Relaxed structures: amorphous SiO2/HfO2 with an oxide layer of 75% Ra and 25% Ca

Each slab has the added oxide between SiO2 below and HfO2 above. Learned potentials melted, quenched and relaxed it. DFT then relaxed only its middle, for up to 12 steps.

A slab (Ca2Hf24O104Ra6Si24), relaxed in r2SCAN:
160
Lattice="10.5 0 0 0 10.5 0 0 0 30" pbc="T T F"
O 7.506 3.908 5.254
O 5.923 6.235 5.443
O 10.264 2.8 5.531
Si 8.931 3.667 6.04
Si 6.281 4.722 6.015
O 4.933 3.802 6.087
O 3.517 6.931 6.072
O 5.306 8.948 6.085
O 1.143 0.468 6.161
O 2.437 2.69 6.168
O 9.44 5.187 6.35
Si 5.055 7.336 6.309
O 4.754 1.205 6.379
Si 0.943 2.064 6.447
O 1.452 8.335 6.567
Si 3.985 2.627 6.716
O 1.377 5.684 6.892
Si 4.836 10.209 7.044
Si 2.263 7.018 7.075
Si 1.723 9.815 7.146
O 8.547 2.899 7.423
O 6.855 5.044 7.504
O 3.308 9.922 7.471
Si 10.419 5.594 7.571
O 5.298 7.05 7.896
O 0.447 2.175 8.016
O 3.798 2.827 8.32
O 10.167 6.987 8.347
O 5.816 10.239 8.35
Si 6.586 6.3 8.488
Si 9.658 3 8.601
O 7.691 7.498 8.553
O 1.031 9.946 8.568
O 2.628 7.058 8.656
O 10.247 4.505 8.753
Si 9.037 7.591 9.448
Si 5.86 0.121 9.888
O 9.28 2.268 9.941
Si 4.008 2.628 9.909
O 6.395 5.583 9.89
O 9.572 9.044 9.913
Si 0.603 9.594 10.065
O 5 1.424 10.21
O 7.375 0.441 10.272
Si 2.33 6.952 10.263
O 2.575 2.196 10.441
O 5.131 9.406 10.619
O 1.39 8.262 10.672
O 4.665 3.904 10.754
O 1.64 5.567 10.775
O 7.115 3.038 10.9
Si 6.238 4.355 10.917
O 8.521 6.963 10.9
O 0.776 0.389 11.023
Si 8.136 1.71 10.951
O 3.737 7.181 11.077
Si 1.687 1.615 11.655
Si 4.714 8.33 11.704
Si 0.961 4.723 12.145
Si 7.459 6.725 12.129
O 6.093 7.607 12.15
O 1.054 3.034 12.185
O 9.934 5.113 12.325
O 6.792 5.182 12.253
O 8.636 1.375 12.381
O 2.593 0.898 12.812
O 3.991 9.041 12.956
Ca 0.233 7.31 13.109
O 1.75 5.43 13.362
O 8.251 7.117 13.477
Si 2.779 9.959 13.633
O 1.398 9.158 13.664
Ra 8.431 3.317 13.896
Ra 4.33 5.425 13.962
Si 8.374 7.466 15.128
O 3.234 10.249 15.162
O 9.974 7.716 15.271
O 6.076 3.824 15.519
O 7.468 8.687 15.569
O 4.801 7.265 15.734
Ca 0.613 9.703 15.802
O 7.975 6.082 15.874
O 5.922 0.378 15.97
O 9.259 0.507 16.097
O 3.147 5.104 16.192
Hf 4.833 9.19 16.218
O 8.826 3.44 16.55
Ra 0.489 5.292 16.604
Ra 3.989 2.375 16.73
Hf 7.181 4.612 16.919
Hf 7.505 10.267 16.998
O 1.022 2.796 17.276
Hf 3.887 6.42 17.401
Hf 9.805 1.915 17.457
O 3.313 8.567 17.493
O 0.739 0.076 17.944
O 5.992 8.973 17.87
O 5.387 5.122 18.065
O 7.691 1.385 18.177
O 2.178 5.982 18.527
O 4.547 0.496 18.66
O 8.19 5.008 18.692
O 8.738 9.686 18.793
O 10.26 7.403 19.404
Hf 3.926 9.106 19.36
Hf 0.251 9.354 19.372
O 9.584 2.45 19.544
O 4.611 7.147 19.52
O 4.391 3.139 19.755
Ra 7.519 7.609 19.949
O 2.055 8.444 19.987
Hf 8.297 0.832 20.117
Hf 4.843 5.105 20.102
Ra 1.687 2.599 20.195
Hf 8.459 4.018 20.31
Hf 1.359 6.49 20.259
Hf 5.152 1.378 20.355
O 7.053 2.465 20.476
O 10.123 0.002 20.849
O 3.524 0.058 20.85
O 10.288 4.982 20.808
O 6.618 10.367 20.785
O 6.691 5.109 20.871
O 2.993 5.185 20.895
O 1.446 1.278 22.507
O 4.947 1.282 22.507
O 8.447 1.277 22.509
O 1.445 6.525 22.491
O 4.942 6.529 22.491
O 8.449 6.526 22.495
O 1.446 3.996 22.692
O 4.948 4 22.694
O 8.45 3.996 22.69
O 1.445 9.251 22.699
O 4.947 9.254 22.702
O 8.445 9.25 22.698
Hf 3.196 5.112 22.973
Hf 6.699 5.112 22.971
Hf 10.198 5.112 22.973
Hf 3.196 10.364 22.989
Hf 6.697 10.366 22.992
Hf 10.196 10.364 22.99
Hf 1.447 2.528 24.09
Hf 4.948 2.53 24.089
Hf 8.449 2.53 24.089
Hf 1.445 7.771 24.081
Hf 4.945 7.772 24.081
Hf 8.446 7.774 24.082
O 3.195 6.475 24.448
O 6.694 6.477 24.444
O 3.197 1.23 24.465
O 6.697 1.232 24.466
O 10.2 1.231 24.466
O 3.196 3.673 24.506
O 6.7 3.675 24.504
O 10.196 3.675 24.508
O 10.199 6.476 24.45
O 3.194 8.916 24.51
O 6.697 8.918 24.514
O 10.194 8.918 24.512

A slab (Ca2Hf24O104Ra6Si24), relaxed in r2SCAN:
160
Lattice="10.5 0 0 0 10.5 0 0 0 30" pbc="T T F"
O 0.204 5.249 5.438
O 2.096 7.242 5.571
O 9.776 2.42 5.692
O 7.091 1.838 5.838
O 10 7.893 5.793
O 7.37 8.236 5.776
O 4.869 7.239 5.907
O 8.949 10.359 5.902
Si 0.604 6.722 6.058
Si 8.625 1.405 6.324
Si 10.411 3.842 6.274
O 4.255 3.054 6.443
Si 3.409 7.758 6.416
Si 8.78 8.806 6.374
O 3.461 9.398 6.44
Si 6.324 7.329 6.628
Si 5.748 2.313 6.725
O 7.015 5.874 6.818
O 1.421 3.504 6.857
O 5.224 0.851 7.247
O 9.135 4.276 7.187
O 2.651 1.291 7.434
Si 2.862 2.906 7.364
Si 3.783 0.12 7.471
O 6.499 3.457 7.597
Si 7.624 4.631 7.641
O 0.657 6.54 7.675
O 3.221 7.095 7.894
O 8.755 1.414 7.967
O 8.639 8.682 8.023
O 6.136 8.044 8.092
Si 1.826 6.92 8.717
O 3.176 3.6 8.823
O 3.758 9.966 8.932
Si 7.291 8.768 8.982
O 7.843 4.937 9.205
O 7.026 10.352 9.23
Si 8.114 1.058 9.404
O 0.299 2.756 9.391
O 1.591 8.319 9.464
O 1.846 5.656 9.773
O 1.439 0.334 9.937
Ca 10.175 4.757 9.864
Si 2.505 9.629 9.931
O 7.403 2.362 10.001
Si 3.013 4.485 10.183
Si 0.35 1.494 10.322
O 7.574 7.981 10.296
O 9.392 0.635 10.35
Si 7.545 3.877 10.578
O 4.221 5.455 10.649
O 2.499 3.594 11.421
O 6.188 4.092 11.402
O 8.829 4.168 11.449
O 3.123 9.236 11.353
O 0.621 1.862 11.886
Si 5.29 5.347 11.948
Si 7.495 7.731 11.9
O 6.362 6.583 12.054
Ca 9.793 9.624 12.242
O 8.995 7.369 12.314
O 3.11 1.13 12.383
Si 2.058 2.383 12.493
O 7.05 9.14 12.586
Si 2.82 10.044 12.793
O 1.268 9.743 13.112
O 4.529 5.215 13.31
Ra 2.407 6.873 13.415
O 0.713 5.154 13.925
O 3.736 9.458 13.934
O 2.014 2.726 14.038
Ra 8.72 5.245 14.017
O 8.834 10.41 14
Si 7.426 9.659 14.149
O 7.744 8.137 14.847
O 6.263 10.349 14.958
Ra 4.269 1.531 15.476
Hf 1.065 3.993 15.523
O 9.991 2.919 15.637
Ra 0.34 0.358 15.777
O 10.302 7.918 15.83
Ra 4.782 8.269 16.142
Si 8.68 8.109 16.194
O 2.331 6.77 16.337
O 0.063 5.452 16.632
O 2.539 3.233 16.694
Si 0.768 6.893 16.753
O 2.854 10.125 16.779
O 8.514 9.518 16.936
O 8.189 6.822 17.003
Ra 8.216 3.084 17.711
O 0.877 7.595 18.264
O 6.552 1.143 18.426
O 4.019 1.461 18.435
O 4.061 4.916 18.472
O 1.445 1.45 18.598
O 6.368 8.341 18.591
Hf 2.811 3.165 18.709
O 1.515 4.816 18.743
O 6.8 5.065 18.666
O 3.59 8.33 18.718
Hf 2.817 10.354 18.706
Hf 7.717 10.069 18.78
Hf 2.825 6.442 18.93
O 9.298 0.725 18.964
Hf 7.771 6.768 19.01
O 8.851 8.569 19.635
O 9.616 3.175 19.86
O 9.498 6.206 19.893
Hf 5.415 1.447 20.104
Hf 0.18 1.456 20.133
Hf 5.441 4.782 20.136
Hf 0.161 8.115 20.139
Hf 0.247 4.708 20.246
Hf 5.134 8.393 20.226
O 4.203 3.137 20.266
O 1.195 9.924 20.332
O 4.169 10.212 20.314
O 4.193 6.536 20.418
O 1.519 6.596 20.643
O 6.718 10.095 20.627
O 1.558 3.032 20.658
O 6.672 3.058 20.651
O 6.675 6.667 20.703
O 0.299 1.312 22.293
O 5.547 1.311 22.294
O 0.298 4.81 22.29
O 5.547 4.811 22.296
O 0.297 8.316 22.292
O 5.548 8.31 22.292
O 2.827 1.315 22.487
O 8.077 1.308 22.492
O 2.826 4.814 22.489
O 8.074 4.807 22.489
O 2.825 8.316 22.484
O 8.075 8.312 22.491
Hf 1.712 3.064 22.775
Hf 6.961 3.058 22.779
Hf 1.712 6.565 22.773
Hf 6.962 6.559 22.777
Hf 1.709 10.065 22.773
Hf 6.961 10.06 22.778
Hf 4.295 1.312 23.879
Hf 9.549 1.31 23.881
Hf 4.298 4.813 23.88
Hf 9.549 4.809 23.876
Hf 4.295 8.313 23.876
Hf 9.548 8.313 23.878
O 0.343 3.064 24.249
O 0.344 6.565 24.246
O 0.339 10.065 24.248
O 5.586 10.06 24.246
O 3.15 3.064 24.304
O 5.592 3.061 24.252
O 8.402 3.061 24.306
O 3.152 6.565 24.299
O 5.594 6.564 24.252
O 8.404 6.559 24.301
O 3.145 10.065 24.303
O 8.397 10.061 24.311

A slab (Ca2Hf24O104Ra6Si24), relaxed in r2SCAN:
160
Lattice="10.5 0 0 0 10.5 0 0 0 30" pbc="T T F"
O 7.592 0.254 5.487
O 5.003 0.852 5.478
O 8.409 8.034 5.492
O 10.147 10.115 5.713
O 2.281 0.068 5.764
O 4.732 4.597 5.927
O 7.334 5.437 5.865
O 6.743 2.852 6.033
Si 8.635 9.6 6.015
Si 6.46 1.243 6.148
O 3.147 2.494 6.231
O 2.041 4.934 6.201
Si 3.574 0.929 6.276
O 9.927 5.965 6.298
Si 8.407 6.592 6.323
Si 6.264 4.363 6.483
Si 3.355 4.049 6.616
Si 0.918 10.482 6.662
Si 0.693 5.272 7.069
O 0.814 1.424 7.384
O 8.428 9.501 7.624
O 6.341 0.931 7.74
O 0.218 3.897 7.733
O 3.861 0.274 7.752
O 7.872 6.981 7.815
O 5.873 8.886 7.931
O 0.94 9.397 7.866
O 6.105 4.55 8.114
O 3.555 4.084 8.241
O 1.153 6.205 8.296
Si 7.405 8.448 8.32
Si 5.293 10.36 8.392
Si 0.314 2.493 8.475
O 9.287 2.164 8.868
Si 4.897 4.13 9.155
Si 0.545 9.507 9.446
O 1.319 2.604 9.763
Si 0.828 6.613 9.813
O 0.08 8.031 9.819
O 5.303 2.723 9.872
O 7.589 8.555 9.893
O 5.102 10.212 10.006
O 9.865 10.475 9.992
Si 9.137 1.403 10.306
O 4.592 5.233 10.271
O 1.895 9.851 10.281
O 2.258 6.609 10.506
O 7.572 1.355 10.662
O 10.312 5.807 10.789
O 4.427 7.72 10.976
Si 6.369 2.396 11.093
Si 3.702 6.279 11.089
O 7.08 3.843 11.339
O 6.86 6.448 11.301
Si 4.887 9.228 11.282
Si 1.136 2.513 11.393
Si 7.39 7.965 11.36
O 10.038 2.129 11.489
Si 2.043 10.181 11.863
O 2.07 1.315 12.005
O 8.824 7.828 12.11
O 6.317 8.993 12.07
O 1.672 3.776 12.249
Si 7.229 5.167 12.222
Si 9.792 6.412 12.225
O 3.686 9.841 12.222
O 5.679 1.915 12.436
O 3.47 5.697 12.585
O 8.773 5.246 12.702
O 1.098 9.522 12.919
Si 2.756 4.399 13.388
O 0.266 6.78 13.395
O 6.342 5.168 13.559
Ca 3.921 1.093 13.809
O 3.913 3.373 13.853
O 8.008 2.63 14.246
Hf 6.128 3.135 14.254
Ca 9.476 8.565 14.253
Ra 2.581 7.764 14.382
O 1.987 4.917 14.678
O 5.738 1.457 15.244
Ra 9.908 4.522 15.424
O 8.284 6.923 15.386
O 4.715 6.847 15.541
O 3.371 0.276 15.738
Hf 6.526 6.081 15.65
O 9.148 10.159 15.674
Hf 8.04 1.263 15.827
O 6.316 4.152 15.989
O 5.806 9.191 16.577
O 9.276 2.349 16.78
Hf 4.936 0.507 16.984
O 2.538 7.794 16.995
Ra 3.365 4.402 17.131
Ra 1.123 0.732 17.22
Hf 4.587 7.843 17.357
O 6.972 0.882 17.462
O 6.284 6.529 17.628
O 4.131 2.052 18.13
O 1.223 3.29 18.089
Ra 8.035 8.813 18.06
O 3.951 9.608 18.412
O 3.956 6.479 18.81
Hf 2.016 7.695 18.928
O 0.552 9.119 18.917
O 0.69 6.261 18.976
Ra 7.924 2.617 19.221
O 7.933 5.764 19.549
Hf 5.913 6.084 19.644
O 5.548 4.11 19.785
O 5.845 8.139 19.824
O 0.509 1.194 19.869
Hf 1.04 3.091 20.006
O 5.681 0.853 20.096
Hf 4.403 2.411 20.079
Hf 9.718 6.112 20.267
Hf 4.615 9.693 20.334
O 2.842 3.858 20.506
O 8.584 0.452 20.564
O 9.95 4.149 20.57
O 9.221 8.018 20.649
O 2.936 8.197 20.63
Hf 10.294 9.97 20.588
O 3.154 0.822 20.663
O 1.393 2.591 22.215
O 6.642 2.595 22.226
O 1.391 6.095 22.219
O 6.638 6.097 22.232
O 1.389 9.586 22.215
O 6.636 9.59 22.228
O 3.922 2.591 22.416
O 9.169 2.593 22.42
O 3.921 6.091 22.413
O 9.167 6.092 22.42
O 3.918 9.588 22.421
O 9.165 9.588 22.424
Hf 2.809 0.839 22.698
Hf 8.057 0.84 22.71
Hf 2.807 4.34 22.698
Hf 8.055 4.341 22.713
Hf 2.804 7.839 22.701
Hf 8.051 7.84 22.715
Hf 0.147 2.589 23.803
Hf 5.392 2.589 23.81
Hf 0.141 6.089 23.806
Hf 5.386 6.09 23.813
Hf 0.145 9.586 23.805
Hf 5.39 9.588 23.813
O 1.44 0.837 24.169
O 4.245 0.841 24.232
O 6.687 0.842 24.181
O 9.5 0.84 24.233
O 1.44 4.336 24.172
O 4.243 4.343 24.23
O 6.686 4.337 24.187
O 9.499 4.343 24.234
O 1.44 7.842 24.179
O 4.243 7.836 24.232
O 6.686 7.844 24.193
O 9.498 7.837 24.237

A slab (Ca2Hf24O104Ra6Si24), relaxed in r2SCAN:
160
Lattice="10.5 0 0 0 10.5 0 0 0 30" pbc="T T F"
O 1.678 7.81 5.372
O 2.26 10.498 5.604
O 1.025 2.388 5.814
O 9.948 6.637 5.837
O 1.518 5.007 5.869
O 4.038 8.484 6.024
O 7.526 5.428 6.143
Si 2.509 8.99 6.13
Si 1.042 6.544 6.153
Si 2.102 1.363 6.479
O 3.497 2.172 6.469
O 5.747 3.474 6.544
O 5.216 6.1 6.504
O 5.687 0.768 6.629
Si 0.705 3.779 6.589
O 9.637 4.157 6.562
Si 9.001 5.64 6.691
Si 6.244 4.941 6.99
Si 4.938 7.596 7.032
Si 4.978 2.168 7.084
O 6.199 8.6 7.304
O 2.074 9.091 7.682
O 1.365 6.654 7.752
Si 6.011 10.142 7.771
O 1.629 1.094 8.028
O 0.963 3.523 8.191
O 8.922 6.267 8.183
O 7.383 0.137 8.438
O 4.189 7.248 8.4
O 9.574 1.588 8.488
O 6.573 4.87 8.597
O 4.911 2.234 8.727
Si 1.471 7.997 8.677
Si 0.591 2.062 8.831
O 4.709 10.22 8.796
O 10.448 8.305 9.104
Si 8.236 1.189 9.306
Si 9.273 7.245 9.444
O 7.312 2.461 9.459
Si 4.54 1 9.778
Si 6.946 3.957 9.89
Si 3.844 7.148 9.969
O 2.299 7.769 10.022
O 8.119 8.273 9.998
O 3.712 5.548 10.175
O 3.066 0.894 10.426
O 0.851 2.107 10.431
O 8.629 0.392 10.658
O 8.282 4.331 10.688
O 9.772 6.403 10.729
O 5.693 3.94 10.938
O 5.505 0.977 11.1
O 4.603 7.898 11.107
Si 8.275 9.393 11.16
Si 2.215 1.988 11.332
O 3.111 3.328 11.283
Si 4.195 4.496 11.261
Si 8.79 5.529 11.708
O 6.882 9.464 11.99
O 7.425 6.235 12.145
O 9.439 9.055 12.272
Ra 2.086 9.139 12.389
Si 5.777 0.103 12.458
O 2.038 1.494 12.825
O 4.356 5.126 12.752
Ca 5.853 7.518 12.864
O 9.494 4.88 12.994
O 4.595 9.863 13.216
O 6.562 1.064 13.537
O 2.168 6.7 13.461
Ra 7.054 3.928 13.736
Si 9.184 9.077 13.894
Si 3.403 5.823 13.973
O 8.016 8.047 14.282
O 8.863 0.076 14.454
O 0.067 8.681 14.638
O 4.543 6.752 14.69
Ca 2.771 2.211 14.883
O 2.884 4.566 14.902
Si 7.372 0.637 14.953
Ra 0.175 5.948 15.01
O 7.629 2.039 15.665
O 6.7 9.885 15.728
O 1.667 0.353 15.797
O 7.43 5.873 15.834
Ra 4.059 9.476 15.995
Hf 7.353 7.756 16.203
O 4.626 2.223 16.365
Hf 0.454 9.584 16.526
Ra 5.036 4.94 16.692
O 1.664 8.127 17.083
O 9.075 8.096 17.16
O 5.61 7.727 17.34
Ra 8.997 2.373 17.829
O 10.442 0.111 18.206
Hf 5.266 1.925 18.191
O 4.039 0.363 18.421
O 6.973 0.818 18.511
O 0.159 5.911 18.614
O 6.674 3.652 18.697
O 3.549 5.927 18.702
Hf 1.877 7.173 18.873
O 7.245 6.481 18.953
Hf 9.129 7.378 19.108
Hf 5.223 7.334 19.246
O 4.202 3.201 19.268
O 3.366 8.366 19.517
O 0.462 8.304 19.745
O 8.584 9.044 19.956
O 1.667 3.578 20.103
O 8.991 3.73 20.08
Hf 7.275 4.814 20.155
O 5.701 8.958 20.205
Hf 0.011 10.223 20.177
Hf 3.768 10.217 20.231
Hf 3.388 4.575 20.291
Hf 7.144 10.437 20.251
Hf 0.149 4.745 20.361
O 1.882 0.437 20.659
O 5.352 5.797 20.689
O 8.938 0.922 20.752
O 5.364 0.956 20.785
O 1.861 6.112 20.761
O 8.979 6.174 20.795
O 0.142 4.875 22.42
O 3.639 4.873 22.417
O 7.142 4.873 22.418
O 0.141 10.128 22.404
O 3.641 10.123 22.406
O 7.138 10.125 22.406
O 3.64 2.149 22.6
O 7.14 2.15 22.604
O 0.14 2.154 22.602
O 0.141 7.4 22.6
O 3.641 7.397 22.611
O 7.142 7.397 22.61
Hf 1.89 1.035 22.888
Hf 5.389 1.033 22.886
Hf 8.891 1.036 22.887
Hf 1.89 6.282 22.901
Hf 5.391 6.283 22.902
Hf 8.892 6.282 22.902
Hf 0.141 3.616 24
Hf 3.641 3.615 23.996
Hf 7.141 3.615 23.998
Hf 0.141 8.87 23.987
Hf 3.641 8.871 23.993
Hf 7.142 8.872 23.992
O 1.89 2.466 24.419
O 5.389 2.466 24.416
O 8.89 2.466 24.42
O 1.892 4.909 24.373
O 5.389 4.908 24.371
O 8.89 4.908 24.374
O 1.886 7.721 24.422
O 5.391 7.722 24.425
O 8.895 7.722 24.422
O 1.889 10.161 24.358
O 5.389 10.162 24.36
O 8.887 10.161 24.356

A slab (Ca2Hf24O104Ra6Si24), relaxed in r2SCAN:
160
Lattice="10.5 0 0 0 10.5 0 0 0 30" pbc="T T F"
O 0.426 2.668 5.339
O 5.72 2.302 5.404
O 3.056 2.138 5.461
O 8.345 2.953 5.491
O 6.562 4.777 5.969
Si 6.883 3.196 6.099
Si 9.728 3.36 6.199
Si 4.426 1.811 6.252
Si 1.737 2.535 6.294
O 10.031 4.957 6.324
O 4.343 6.039 6.294
O 3.531 8.483 6.372
O 1.696 6.511 6.473
O 4.562 0.267 6.628
Si 3.181 6.99 6.874
Si 5.746 5.693 7.018
O 1.871 3.975 7.063
Si 0.891 5.282 7.164
O 1.403 1.349 7.371
O 6.633 6.939 7.506
Si 4.098 9.515 7.495
O 4.299 2.592 7.675
O 6.863 2.815 7.694
O 9.836 2.84 7.754
O 9.449 0.381 8.228
Si 0.095 1.511 8.326
O 5.412 4.876 8.38
O 5.341 8.984 8.384
Si 5.512 3.273 8.494
O 3.284 7.019 8.508
O 7.892 8.933 8.556
O 2.936 9.624 8.646
O 0.522 5.616 8.703
Si 6.588 8.017 8.71
Si 8.625 10.105 9.399
Si 2.753 8.23 9.467
O 0.757 1.774 9.757
O 1.233 7.875 9.829
O 5.452 2.815 10.032
Si 0.593 6.398 10.097
O 7.742 0.682 10.245
O 6.405 7.356 10.164
O 9.523 9.369 10.537
O 9.616 6.736 10.693
O 3.608 8.259 10.82
O 3.262 3.84 10.983
O 1.431 5.637 11.229
Si 0.751 1.767 11.345
Si 4.584 3.022 11.384
Si 9.431 8.112 11.542
O 7.777 3.024 11.572
Si 8.117 1.425 11.679
Si 6.679 7.086 11.72
O 9.767 1.334 11.788
O 1.808 0.685 11.974
O 0.974 3.197 12.048
Si 2.11 4.385 12.027
O 7.139 5.592 11.997
O 4.245 1.602 12.053
O 7.91 8.058 12.205
Si 3.815 8.259 12.394
O 5.429 3.832 12.523
Si 7.059 4.065 12.595
O 5.29 7.457 12.597
O 0.067 8.266 12.673
Si 3.188 0.735 12.916
O 7.592 0.742 13
O 3.961 9.755 12.963
O 2.656 7.494 13.239
O 2.712 4.658 13.449
Si 1.063 7.651 13.87
O 7.562 3.984 14.086
Ra 10.414 0.678 14.305
Ca 4.375 5.769 14.278
O 2.831 1.12 14.397
O 0.451 6.327 14.493
Ra 6.769 9.436 14.677
O 1.117 8.83 14.954
Ca 9.383 4.829 15.133
O 7.668 6.699 15.607
O 4.938 7.691 15.737
O 9.739 2.565 16.002
Ra 6.404 2.736 16.301
O 5.024 5.008 16.29
Ra 3.14 9.726 16.423
O 8.72 10.494 16.376
Hf 6.185 6.587 16.79
O 5.667 0.213 16.932
Ra 9.744 8.005 16.863
O 9.896 5.265 17.274
Hf 9.637 1.343 17.516
Ra 2.212 4.712 17.483
O 0.665 10.462 17.921
O 7.087 4.902 18.238
O 6.903 7.995 18.284
O 0.329 2.868 18.468
O 8.164 2.352 18.611
O 4.297 3.202 18.715
Hf 6.023 9.934 18.663
O 4.236 9.047 18.838
Hf 9.196 4.483 18.858
O 0.903 7.935 18.923
O 3.888 6.079 19.175
Hf 5.497 4.803 19.447
O 7.91 10.057 19.559
O 0.635 4.983 19.829
O 8.967 6.33 19.833
Hf 0.931 9.916 19.814
O 5.853 1.035 19.97
O 2.284 0.985 20.07
O 10.033 0.868 20.272
Hf 4.107 2.084 20.334
Hf 4.253 7.696 20.301
Hf 7.663 7.873 20.261
Hf 7.982 1.437 20.397
Hf 0.788 2.66 20.367
O 6.09 6.446 20.441
Hf 0.381 6.859 20.441
O 9.325 3.301 20.822
O 2.592 3.435 20.904
O 5.802 3.478 20.881
O 2.38 8.561 20.875
O 9.658 8.596 20.854
O 5.924 8.868 20.86
O 0.717 2.186 22.497
O 4.219 2.186 22.494
O 7.727 2.184 22.497
O 0.717 7.437 22.486
O 4.218 7.438 22.487
O 7.722 7.433 22.489
O 0.715 4.711 22.689
O 4.216 4.71 22.69
O 7.719 4.71 22.689
O 0.717 9.964 22.681
O 4.221 9.964 22.683
O 7.72 9.961 22.678
Hf 2.465 3.597 22.98
Hf 5.968 3.598 22.981
Hf 9.467 3.593 22.984
Hf 2.467 8.85 22.967
Hf 5.969 8.847 22.971
Hf 9.468 8.844 22.967
Hf 0.717 0.929 24.076
Hf 4.22 0.933 24.076
Hf 7.721 0.926 24.076
Hf 0.716 6.185 24.073
Hf 4.215 6.186 24.073
Hf 7.718 6.183 24.075
O 2.464 7.477 24.439
O 5.964 7.478 24.445
O 9.468 7.476 24.445
O 2.469 2.224 24.451
O 5.967 2.224 24.451
O 9.468 2.221 24.459
O 2.465 5.036 24.503
O 5.967 5.038 24.503
O 9.465 5.034 24.506
O 2.468 10.282 24.495
O 5.972 10.282 24.499
O 9.466 10.277 24.497

A slab (Ca2Hf24O104Ra6Si24), relaxed in r2SCAN:
160
Lattice="10.5 0 0 0 10.5 0 0 0 30" pbc="T T F"
O 8.34 2.939 5.289
O 9.342 5.638 5.528
O 2.795 9.296 5.719
O 4.373 0.968 5.877
O 0.444 3.66 5.887
O 0.24 7.899 5.853
Si 9.357 4.074 5.975
O 2.63 5.498 5.994
O 7.881 7.636 6.25
O 5.598 9.187 6.299
O 5.832 3.13 6.418
Si 9.432 7.019 6.396
Si 4.148 9.952 6.425
O 2.979 3.093 6.494
Si 1.805 4.212 6.619
O 5.072 6.774 6.587
Si 1.552 8.604 6.592
Si 4.413 2.364 6.726
Si 7.42 2.819 6.697
Si 6.339 7.835 6.864
Si 3.541 6.37 7.042
O 8.438 3.956 7.373
O 2.469 7.542 7.457
O 0.802 9.751 7.456
O 7.462 1.465 7.631
O 9.897 6.681 7.936
O 3.784 10.035 8.017
O 1.189 4.68 8.076
O 4.423 2.023 8.314
O 3.766 5.393 8.317
O 6.7 7.83 8.441
Si 0.62 0.262 8.695
O 9.77 1.144 8.681
O 1.883 1.278 8.695
Si 3.447 0.871 8.879
Si 0.252 5.694 8.937
Si 8.202 1.289 9.085
O 6.308 4.163 9.174
Si 4.939 4.927 9.502
O 7.885 6.008 9.584
O 9.787 4.637 9.745
Ca 3.515 7.91 9.682
O 7.495 0.106 9.896
O 8.196 2.691 9.877
Si 8.017 4.383 9.871
Si 6.865 7.168 9.91
O 0.741 9.709 9.915
O 1.13 6.64 9.971
O 5.366 6.404 10.113
O 3.551 0.526 10.448
O 3.983 4.109 10.549
O 7.562 8.222 10.911
O 4.869 8.674 11.129
Si 7.683 9.809 11.346
O 7.846 4.485 11.525
Si 0.282 9.768 11.474
Si 1.185 6.915 11.655
O 2.695 7.598 11.749
O 9.287 10.284 11.658
O 1.308 0.447 12.05
Si 2.944 0.667 11.963
O 0.324 8.272 12.048
Si 4.145 3.63 12.105
O 3.251 2.231 12.393
O 5.686 3.214 12.383
Ra 10.175 3.387 12.391
O 0.808 5.634 12.442
Si 4.012 8.419 12.428
O 6.933 10.21 12.649
Si 6.953 4.213 12.852
O 3.544 9.979 12.904
O 3.747 4.831 13.096
O 6.236 5.606 13.261
O 4.46 7.461 13.641
O 7.882 3.49 13.905
Si 4.774 5.856 13.993
Ra 5.71 1.165 14.398
Ra 9.139 9.688 15.159
O 4.755 5.465 15.503
O 7.536 1.19 16.14
O 1.03 10.012 16.263
O 2.278 7.165 16.462
O 4.856 0.32 16.691
O 9.703 7.686 16.798
O 7.252 9.035 16.932
Ra 7.742 3.997 16.973
Ra 2.271 4.718 17.072
Ca 2.67 0.775 17.383
Ra 4.76 7.743 17.361
Hf 1.09 8.367 17.392
Hf 6.569 0.454 17.673
O 10.018 4.849 17.942
Hf 8.449 8.102 18.285
O 6.168 2.297 18.505
O 7.224 6.429 18.488
O 0.995 1.965 18.636
O 2.497 9.382 18.551
O 8.772 1.988 18.728
O 3.929 5.736 18.806
O 10.142 9.261 18.753
O 3.435 2.544 18.886
O 1.328 6.786 19.279
O 7.684 9.856 19.276
Hf 10.177 0.632 19.361
O 4.935 9.836 19.58
Hf 10.321 5.49 19.678
Hf 5.029 2.677 20.13
O 9.025 7.056 20.221
O 1.376 4.382 20.346
Hf 2.076 2.443 20.367
Hf 7.969 2.575 20.444
O 6.5 4.131 20.387
Hf 2.884 5.977 20.369
Hf 3.04 9.728 20.404
Hf 7.227 6.066 20.496
O 1.34 0.499 20.613
Hf 6.486 9.72 20.808
O 6.414 1.299 20.906
O 9.012 4.37 20.907
O 6.332 7.735 20.926
O 3.761 1.141 21.026
O 3.829 4.157 21.039
O 3.51 7.85 21.006
O 9.2 1.042 21.064
O 2.55 2.623 22.64
O 7.802 2.623 22.63
O 2.552 6.122 22.642
O 7.803 6.123 22.63
O 2.55 9.625 22.641
O 7.801 9.624 22.631
O 5.076 2.619 22.836
O 10.329 2.62 22.831
O 5.077 6.118 22.834
O 10.33 6.12 22.829
O 5.076 9.619 22.836
O 10.328 9.619 22.832
Hf 3.963 0.869 23.128
Hf 9.216 0.869 23.116
Hf 3.963 4.369 23.127
Hf 9.215 4.37 23.115
Hf 3.965 7.869 23.126
Hf 9.216 7.869 23.115
Hf 1.298 2.619 24.223
Hf 6.553 2.618 24.217
Hf 1.298 6.119 24.223
Hf 6.552 6.118 24.216
Hf 1.299 9.618 24.223
Hf 6.553 9.618 24.218
O 0.152 0.869 24.643
O 2.593 0.872 24.6
O 5.406 0.868 24.649
O 7.846 0.872 24.588
O 0.151 4.37 24.645
O 2.593 4.369 24.599
O 5.405 4.369 24.648
O 7.845 4.371 24.586
O 0.151 7.868 24.645
O 2.593 7.871 24.597
O 5.405 7.868 24.648
O 7.845 7.87 24.585
